Relaxed crystal structures

NbSe2 (P-3m1), relaxed in r2SCAN:
{"group": "P-3m1", "cell": {"a": 3.506, "c": 6.499}, "sites": [["Nb", "1a", 0, 0, 0], ["Se", "2d", "1/3", "2/3", 0.2528]]}

NbSe2 (P63/mmc), relaxed in r2SCAN:
{"group": "P6_3/mmc", "cell": {"a": 3.499, "c": 26.221}, "sites": [["Nb", "2a", 0, 0, 0], ["Nb", "2b", 0, 0, 0.25], ["Se", "4f", "1/3", "2/3", 0.0627], ["Se", "4f", "1/3", "2/3", 0.6867]]}

NbSe2 (Fd-3m), relaxed in r2SCAN:
{"group": "Fd-3m", "origin": 2, "cell": {"a": 10.27}, "sites": [["Nb", "16d", 0.5, 0.5, 0.5], ["Se", "32e", 0.2459, 0.2459, 0.2459]]}

NbSe2 (C2/m), relaxed in r2SCAN:
{"group": "C2/m", "cell": {"a": 18.328, "b": 3.509, "c": 8.974, "beta": 134.14}, "sites": [["Nb", "2a", 0, 0, 0], ["Nb", "4i", 0.6533, 0, 1.0006], ["Se", "4i", 0.9802, 0, 0.2652], ["Se", "4i", 0.6422, 0, 0.2649], ["Se", "4i", 0.3002, 0, 0.23]]}

NbSe4 (C2/c), relaxed in r2SCAN:
{"group": "C2/c", "cell": {"a": 13.934, "b": 5.861, "c": 6.531, "beta": 102.09}, "sites": [["Nb", "4e", 0, 0.0003, 0.25], ["Se", "8f", 0.1518, 0.9284, 0.0677], ["Se", "8f", 0.087, 0.3009, 0.0384]]}

NbSe3 (P21/m), relaxed in r2SCAN:
{"group": "P2_1/m", "cell": {"a": 5.318, "b": 3.494, "c": 9.599, "beta": 97.94}, "sites": [["Nb", "2e", 0.2905, 0.25, 0.6632], ["Se", "2e", 0.7616, 0.25, 0.5469], ["Se", "2e", 0.4284, 0.25, 0.1771], ["Se", "2e", 0.9108, 0.25, 0.1766]]}

NbSe4 (Pccm), relaxed in r2SCAN:
{"group": "Pccm", "cell": {"a": 8.074, "b": 5.767, "c": 6.527}, "sites": [["Nb", "2e", 0, 0, 0.25], ["Se", "4q", 0.2543, 0.9216, 0], ["Se", "4q", 0.1507, 0.3034, 0]]}
